Relaxed structures from a DFT study of gaseous SnMe3(CH2SiMe3); name: trimethyl(trimethylsilylmethyl)tin

They can include metastable forms and fragments. An ion may have rearranged or come apart. Learned potentials proposed many of the starting structures.

The neutral form of SnMe3(CH2SiMe3) (7 C, 20 H, 1 Si and 1 Sn atoms, singlet), relaxed in ωB97X-D3(BJ):
29
pbc="F F F"
Sn -0.789 -1.444 0.219
C 0.467 -1.609 1.94
H 0.53 -2.662 2.252
H 1.486 -1.251 1.731
H 0.061 -1.026 2.781
C 0.057 -2.578 -1.381
H 1.076 -2.233 -1.611
H -0.555 -2.476 -2.29
H 0.103 -3.645 -1.115
C -2.702 -2.258 0.713
H -3.158 -1.697 1.543
H -3.38 -2.205 -0.152
H -2.611 -3.312 1.018
C 1.95 0.689 -1.044
Si 0.489 1.628 -0.332
C 0.255 3.206 -1.321
C 0.85 2.082 1.451
C -1.047 0.577 -0.419
H 1.746 0.359 -2.076
H 2.849 1.325 -1.067
H 2.191 -0.205 -0.447
H 0.061 2.982 -2.383
H 1.149 3.848 -1.27
H -0.6 3.788 -0.94
H 1.744 2.723 1.516
H 1.029 1.191 2.071
H 0.007 2.638 1.892
H -1.851 1.035 0.181
H -1.409 0.53 -1.46

The cation of SnMe3(CH2SiMe3) (7 C, 20 H, 1 Si and 1 Sn atoms, charge +1, doublet), relaxed in ωB97X-D3(BJ):
29
pbc="F F F"
Sn -0.598 -1.576 0.272
C 0.62 -1.578 1.992
H 0.69 -2.621 2.338
H 1.636 -1.217 1.783
H 0.168 -0.978 2.794
C 0.175 -2.445 -1.487
H 1.272 -2.432 -1.494
H -0.204 -1.92 -2.375
H -0.171 -3.489 -1.533
C -2.653 -1.953 0.655
H -3.014 -1.336 1.488
H -3.26 -1.772 -0.242
H -2.73 -3.016 0.934
C 1.924 0.541 -0.989
Si 0.516 1.508 -0.254
C 0.077 2.976 -1.338
C 0.804 2.014 1.506
C -1.159 0.594 -0.407
H 1.691 0.179 -2.002
H 2.792 1.214 -1.073
H 2.244 -0.312 -0.373
H -0.106 2.683 -2.382
H 0.953 3.648 -1.313
H -0.793 3.531 -0.959
H 1.632 2.741 1.534
H 1.084 1.177 2.16
H -0.083 2.509 1.93
H -1.965 0.955 0.247
H -1.543 0.377 -1.414

The neutral form of SnMe2(CH2SiMe3) (6 C, 17 H, 1 Si and 1 Sn atoms, doublet), relaxed in ωB97X-D3(BJ):
25
pbc="F F F"
Sn 0.875 -1.983 -0.751
C 1.848 -1.038 -2.423
H 1.889 -1.717 -3.288
H 2.875 -0.746 -2.158
H 1.29 -0.134 -2.713
C -1.194 -2.27 -1.287
H -1.766 -2.695 -0.449
H -1.268 -2.955 -2.144
H -1.645 -1.306 -1.571
C 0.47 2.037 2.241
Si -0.112 0.776 0.979
C -0.186 1.607 -0.702
C -1.824 0.185 1.461
C 1.073 -0.671 0.945
H 0.535 1.59 3.246
H -0.223 2.893 2.296
H 1.467 2.427 1.981
H -0.618 0.946 -1.469
H -0.81 2.514 -0.656
H 0.818 1.908 -1.042
H -2.229 -0.537 0.737
H -1.806 -0.302 2.45
H -2.526 1.033 1.519
H 2.112 -0.302 0.926
H 0.956 -1.257 1.871

The cation of SnMe2(CH2SiMe3) (6 C, 17 H, 1 Si and 1 Sn atoms, charge +1, singlet), relaxed in ωB97X-D3(BJ):
25
pbc="F F F"
Sn 0.577 -1.161 -1.061
C -1.102 -2.313 -1.583
H -1.518 -1.97 -2.54
H -1.865 -2.256 -0.796
H -0.787 -3.362 -1.693
C 1.848 -0.495 -2.592
H 2.568 0.238 -2.205
H 1.252 -0.049 -3.401
H 2.398 -1.358 -3
C 0.67 2.042 2.183
Si -0.142 0.702 1.196
C -0.483 1.348 -0.567
C -1.743 0.089 1.912
C 1.017 -0.782 0.934
H 0.916 1.682 3.194
H 0 2.911 2.289
H 1.603 2.387 1.71
H -1.021 0.668 -1.267
H -1.194 2.186 -0.485
H 0.41 1.752 -1.073
H -2.196 -0.707 1.3
H -1.585 -0.316 2.924
H -2.475 0.908 1.99
H 2.078 -0.513 1.039
H 0.776 -1.628 1.592

The anion of SnMe2(CH2SiMe3) (6 C, 17 H, 1 Si and 1 Sn atoms, charge -1, singlet), relaxed in ωB97X-D3(BJ):
25
pbc="F F F"
Sn 1.804 1.016 -0.474
C 3.374 -0.253 -1.41
H 3.374 -1.261 -0.955
H 4.376 0.191 -1.27
H 3.203 -0.363 -2.496
C 2.39 0.417 1.59
H 3.405 0.793 1.814
H 2.406 -0.685 1.678
H 1.706 0.817 2.358
C -2.697 -1.45 -0.007
Si -1.409 -0.058 -0.1
C -1.333 0.699 1.624
C -2.114 1.24 -1.272
C 0.244 -0.606 -0.669
H -2.83 -1.924 -0.994
H -2.372 -2.233 0.699
H -3.681 -1.076 0.328
H -0.906 -0.016 2.346
H -0.685 1.591 1.619
H -2.335 0.996 1.98
H -1.419 2.092 -1.345
H -3.095 1.61 -0.928
H -2.241 0.822 -2.286
H 0.623 -1.469 -0.094
H 0.214 -0.891 -1.735
